Relaxed surfaces of GaSBr (Pca21)

Miller indices refer to the conventional cell with roughly a = 6.6 Å, b = 9.7 Å, c = 6.2 Å. A slab's termination, or an adsorbate's site, needn't be the most stable one. Unless it was free, the lattice is the bulk crystal's, which may come from another functional.

A (010) slab (8 Br, 8 Ga and 8 S atoms), relaxed in r2SCAN+rVV10:
24
Lattice="6.0555 0 0 0 6.3955 0 0 0 27.8206" pbc="T T F"
Br 2.322 0.348 6.923
Br 5.35 2.85 6.923
Ga 0.021 3.735 8.889
S 2.339 3.662 8.896
Ga 3.049 5.858 8.889
S 5.366 5.931 8.896
Ga 0.02 0.536 10.842
S 2.338 0.464 10.838
Ga 3.048 2.662 10.842
S 5.366 2.734 10.838
Br 2.302 3.573 12.789
Br 5.329 6.02 12.789
Br 2.302 0.375 15.032
Br 5.329 2.822 15.032
Ga 0.02 3.734 16.978
S 2.338 3.662 16.983
Ga 3.048 5.859 16.978
S 5.366 5.932 16.983
Ga 0.021 0.538 18.931
S 2.339 0.464 18.925
Ga 3.049 2.66 18.931
S 5.366 2.734 18.925
Br 2.322 3.546 20.898
Br 5.35 6.048 20.898
